Relaxed surfaces of SnAl7Cu24 (Fm-3m)

Miller indices refer to the conventional cell with roughly a = 11.6 Å. A slab's termination, or an adsorbate's site, needn't be the most stable one. Unless it was free, the lattice is the bulk crystal's, which may come from another functional.

A (110) slab (21 Al, 72 Cu and 3 Sn atoms), relaxed in r2SCAN with the first 32 atoms held:
96
Lattice="8.2333 0 0 0 11.6436 0 0 0 24.6361" pbc="T T F"
Cu 2.076 0 11.339
Cu 6.157 0 11.339
Cu 4.117 1.459 11.316
Al 2.058 2.911 11.321
Al 6.175 2.911 11.321
Cu 4.117 4.321 11.257
Cu 0 4.363 11.326
Cu 2.04 5.822 11.303
Cu 6.193 5.822 11.303
Cu 0 7.281 11.326
Cu 4.117 7.323 11.257
Al 2.058 8.733 11.321
Al 6.175 8.733 11.321
Cu 4.117 10.185 11.316
Cu 0 1.501 11.386
Cu 0 10.143 11.386
Al 0 0 13.379
Al 4.117 0 13.379
Cu 2.053 1.459 13.379
Cu 6.18 1.459 13.379
Cu 0 2.911 13.379
Cu 4.117 2.885 13.379
Cu 1.994 4.321 13.379
Cu 6.239 4.321 13.379
Al 0 5.822 13.379
Sn 4.117 5.822 13.379
Cu 1.994 7.323 13.379
Cu 6.239 7.323 13.379
Cu 0 8.733 13.379
Cu 4.117 8.758 13.379
Cu 2.053 10.185 13.379
Cu 6.18 10.185 13.379
Al 2.094 2.967 7.122
Al 6.139 2.967 7.122
Al 2.094 8.677 7.122
Al 6.139 8.677 7.122
Cu 0 1.662 7.161
Cu 4.117 4.395 7.217
Cu 4.117 7.248 7.217
Cu 0 9.982 7.161
Cu 2.078 0 7.304
Cu 6.155 0 7.304
Cu 4.117 1.508 7.264
Cu 0 4.319 7.272
Cu 2.041 5.822 7.323
Cu 6.193 5.822 7.323
Cu 0 7.324 7.272
Cu 4.117 10.136 7.264
Sn 0 0 9.18
Al 4.117 0 9.241
Al 0 5.822 9.24
Al 4.117 5.822 9.23
Cu 2.124 1.552 9.259
Cu 6.109 1.552 9.259
Cu 0 2.928 9.348
Cu 4.117 2.951 9.279
Cu 2.053 4.333 9.289
Cu 6.18 4.333 9.289
Cu 2.053 7.311 9.289
Cu 6.18 7.311 9.289
Cu 0 8.715 9.348
Cu 4.117 8.692 9.279
Cu 2.124 10.092 9.259
Cu 6.109 10.092 9.259
Cu 2.1 0 15.366
Cu 6.133 0 15.366
Cu 4.117 1.461 15.415
Cu 0 4.425 15.405
Cu 2.06 5.822 15.367
Cu 6.174 5.822 15.367
Cu 0 7.219 15.405
Cu 4.117 10.182 15.415
Cu 0 1.347 15.47
Al 2.023 2.9 15.451
Al 6.21 2.9 15.451
Cu 4.117 4.334 15.511
Cu 4.117 7.31 15.511
Al 2.023 8.743 15.451
Al 6.21 8.743 15.451
Cu 0 10.296 15.47
Cu 2.082 1.449 17.425
Cu 6.151 1.449 17.425
Cu 4.117 2.888 17.435
Cu 0 2.962 17.354
Cu 2.071 4.417 17.417
Cu 6.163 4.417 17.417
Cu 2.071 7.226 17.417
Cu 6.163 7.226 17.417
Cu 0 8.682 17.354
Cu 4.117 8.756 17.435
Cu 2.082 10.194 17.425
Cu 6.151 10.194 17.425
Al 4.117 0 17.487
Al 0 5.822 17.554
Al 4.117 5.822 17.587
Sn 0 0 17.996

A (111) slab (14 Al, 48 Cu and 2 Sn atoms), relaxed in r2SCAN with the first 24 atoms held:
64
Lattice="8.2333 0 0 -4.1166 7.1302 0 0 0 27.7249" pbc="T T F"
Cu 2.123 1.226 12.129
Cu 6.11 1.226 12.129
Cu 4.117 4.679 12.129
Cu 0 4.753 12.162
Sn 0 0 12.996
Al 4.117 0 12.996
Al -2.058 3.565 12.996
Al 2.058 3.565 12.996
Cu 4.117 2.377 13.83
Cu 0 2.451 13.862
Cu -1.994 5.905 13.862
Cu 1.994 5.905 13.862
Cu 2.076 1.199 14.691
Cu 6.157 1.199 14.691
Cu 4.117 4.733 14.691
Cu 0 4.753 14.676
Cu -2.053 3.568 15.515
Cu 2.053 3.568 15.515
Cu 0 7.124 15.515
Cu 0 0 15.596
Al 0 2.377 16.357
Al 4.117 2.377 16.357
Al -2.058 5.942 16.357
Al 2.058 5.942 16.357
Cu 6.28 1.245 7.408
Cu 4.218 4.816 7.408
Cu 0.177 0.102 7.97
Cu -1.914 3.648 8.075
Cu 4.194 0.031 8.175
Cu 2.124 3.617 8.175
Cu 4.267 2.463 8.534
Cu 2.248 6.051 8.613
Cu 0.015 2.379 8.887
Cu -2.049 5.954 8.887
Al 2.189 1.264 9.341
Al 0.116 4.82 9.344
Al 6.135 1.2 9.73
Al 4.106 4.713 9.73
Cu 0.102 0.059 10.37
Cu -1.956 3.624 10.513
Cu 1.982 3.531 10.569
Cu -0.067 7.081 10.569
Cu 4.136 2.388 11.164
Cu 2.077 5.953 11.205
Cu -0.021 2.371 11.379
Cu -2.073 5.927 11.379
Cu 2.091 1.207 17.094
Cu 6.15 1.158 17.19
Cu 4.078 4.747 17.19
Cu 0.025 4.768 17.25
Cu 0.051 0.029 17.912
Cu 6.172 3.564 17.868
Cu 4.079 0.015 18.128
Cu 2.053 3.525 18.128
Cu 4.161 2.402 18.913
Cu 2.137 5.987 18.862
Cu -0.091 2.345 18.97
Cu -2.132 5.879 18.97
Al 2.089 1.206 19.535
Al 6.066 1.123 19.71
Al 4.005 4.692 19.71
Sn 0.134 4.831 20
Cu 0.001 0.001 20.24
Cu 6.105 3.525 20.246

A (331) slab (28 Al, 96 Cu and 4 Sn atoms), relaxed in r2SCAN with the first 48 atoms held:
128
Lattice="8.2333 0 0 4.1166 17.944 0 0 0 24.6892" pbc="T T F"
Sn 4.117 6.611 10.485
Al 8.233 6.611 10.485
Al 6.175 15.583 10.485
Al 10.292 15.583 10.485
Cu 8.233 14.196 10.746
Cu 1.994 5.15 10.829
Cu 6.239 5.15 10.829
Cu 4.117 14.171 10.823
Cu 6.157 12.746 11.135
Cu 10.31 12.746 11.135
Cu 4.117 3.753 11.159
Cu 8.233 3.778 11.153
Cu 8.233 11.274 11.434
Cu 2.053 2.365 11.486
Cu 6.18 2.365 11.486
Cu 4.117 11.331 11.492
Al 4.117 0.944 11.821
Al 8.233 0.944 11.821
Al 6.175 9.916 11.821
Al 10.292 9.916 11.821
Cu 8.233 8.502 12.149
Cu 4.117 8.559 12.207
Cu 6.17 17.468 12.155
Cu 10.297 17.468 12.155
Cu 2.04 7.087 12.506
Cu 6.193 7.087 12.506
Cu 4.117 16.055 12.488
Cu 8.233 16.08 12.482
Cu 8.233 5.662 12.818
Cu 6.11 14.683 12.812
Cu 10.356 14.683 12.812
Cu 4.117 5.637 12.896
Al 2.058 4.25 13.156
Al 6.175 4.25 13.156
Al 4.117 13.222 13.156
Sn 8.233 13.222 13.156
Cu 8.233 2.863 13.417
Cu 4.117 2.838 13.494
Cu 6.11 11.761 13.501
Cu 10.356 11.761 13.501
Cu 2.076 1.412 13.806
Cu 6.157 1.412 13.806
Cu 4.117 10.389 13.824
Cu 8.233 10.364 13.83
Cu 4.117 17.885 14.106
Cu 2.063 8.976 14.157
Cu 6.17 8.976 14.157
Cu 8.233 17.942 14.164
Sn 4.127 17.733 7.268
Cu 4.128 2.644 7.428
Cu 8.242 2.723 7.449
Cu 6.188 11.645 7.433
Cu 10.302 11.645 7.432
Cu 2.078 1.278 7.641
Cu 6.176 1.276 7.639
Cu 4.128 10.235 7.638
Cu 8.246 10.241 7.574
Al 2.059 8.895 7.756
Al 6.198 8.897 7.755
Al 8.242 17.866 7.837
Cu 4.129 7.615 8.067
Cu 8.243 7.591 8.198
Cu 6.201 16.522 8.219
Cu 10.284 16.523 8.219
Cu 2.052 6.212 8.534
Cu 6.199 6.212 8.535
Cu 8.242 15.183 8.518
Cu 4.124 15.122 8.562
Cu 4.125 4.762 8.691
Cu 8.241 4.811 8.819
Cu 6.2 13.775 8.816
Cu 10.282 13.77 8.822
Al 2.056 3.39 8.962
Al 6.19 3.387 8.964
Al 8.238 12.342 8.95
Al 4.124 12.38 8.953
Cu 8.233 1.784 9.568
Cu 4.115 1.859 9.6
Cu 6.156 10.816 9.59
Cu 10.307 10.817 9.59
Cu 2.086 0.452 9.929
Cu 6.146 0.453 9.929
Cu 4.114 9.428 9.927
Cu 8.231 9.454 9.88
Cu 4.116 17.068 10.099
Cu 1.987 8.103 10.169
Cu 6.242 8.104 10.168
Cu 8.233 17.008 10.2
Al 4.113 7.55 14.503
Al 8.231 7.553 14.483
Al 6.174 16.521 14.475
Al 10.289 16.52 14.475
Cu 2.056 6.116 14.761
Cu 6.169 6.116 14.765
Cu 4.115 15.091 14.752
Cu 8.231 15.147 14.842
Cu 8.228 4.733 15.008
Cu 6.148 13.68 15.018
Cu 10.311 13.681 15.017
Cu 4.108 4.728 15.061
Cu 2.08 3.345 15.686
Cu 6.127 3.347 15.689
Cu 4.103 12.215 15.712
Al 4.102 1.859 15.869
Al 6.148 10.781 15.903
Al 10.285 10.782 15.899
Cu 8.216 12.163 15.861
Cu 2.109 0.366 16.121
Cu 6.089 0.364 16.121
Sn 8.217 1.806 16.13
Cu 4.099 9.392 16.128
Cu 8.216 9.4 16.122
Cu 2.037 8.006 16.398
Cu 6.162 8.008 16.399
Cu 4.099 16.922 16.399
Cu 8.214 16.957 16.447
Cu 6.166 15.585 16.749
Cu 10.262 15.584 16.749
Cu 4.1 6.702 16.798
Cu 8.216 6.661 16.759
Al 2.065 5.45 17.179
Al 6.134 5.449 17.184
Cu 6.147 12.961 17.241
Cu 10.278 12.961 17.241
Al 4.096 14.346 17.15
Al 8.213 14.333 17.216
Cu 4.1 4.025 17.272
Cu 8.215 4.156 17.3

A (100) slab (14 Al, 48 Cu and 2 Sn atoms), relaxed in r2SCAN with the first 32 atoms held:
64
Lattice="8.2333 0 0 0 8.2333 0 0 0 24.4645" pbc="T T F"
Cu 4.117 4.117 10.025
Cu 0 0 10.076
Cu 4.117 0 10.051
Al 2.058 2.058 10.051
Al 6.175 2.058 10.051
Cu 0 4.117 10.051
Al 2.058 6.175 10.051
Al 6.175 6.175 10.051
Cu 2.063 0 11.503
Cu 6.17 0 11.503
Cu 4.117 1.994 11.461
Cu 0 2.063 11.503
Cu 1.994 4.117 11.461
Cu 6.239 4.117 11.461
Cu 0 6.17 11.503
Cu 4.117 6.239 11.461
Al 0 0 12.962
Al 4.117 0 12.962
Cu 2.04 2.04 12.962
Cu 6.193 2.04 12.962
Al 0 4.117 12.962
Sn 4.117 4.117 12.962
Cu 2.04 6.193 12.962
Cu 6.193 6.193 12.962
Cu 2.063 0 14.421
Cu 6.17 0 14.421
Cu 0 2.063 14.421
Cu 0 6.17 14.421
Cu 4.117 1.994 14.463
Cu 1.994 4.117 14.463
Cu 6.239 4.117 14.463
Cu 4.117 6.239 14.463
Sn 0 0 6.732
Al 4.117 0 7.298
Cu 2.093 2.093 7.266
Cu 6.14 2.093 7.266
Al 0 4.117 7.298
Al 4.117 4.117 7.256
Cu 2.093 6.14 7.266
Cu 6.14 6.14 7.266
Cu 1.995 0 8.59
Cu 6.238 0 8.59
Cu 0 1.995 8.59
Cu 4.117 2.058 8.608
Cu 2.058 4.117 8.608
Cu 6.176 4.117 8.608
Cu 0 6.238 8.59
Cu 4.117 6.176 8.608
Cu 0 0 15.857
Cu 4.117 0 15.949
Al 2.049 2.049 15.918
Al 6.184 2.049 15.918
Cu 0 4.117 15.949
Cu 4.117 4.117 15.889
Al 2.049 6.184 15.918
Al 6.184 6.184 15.918
Cu 2.019 0 17.262
Cu 6.215 0 17.262
Cu 0 2.019 17.262
Cu 4.117 2.088 17.251
Cu 2.088 4.117 17.251
Cu 6.146 4.117 17.251
Cu 4.117 6.146 17.251
Cu 0 6.215 17.262
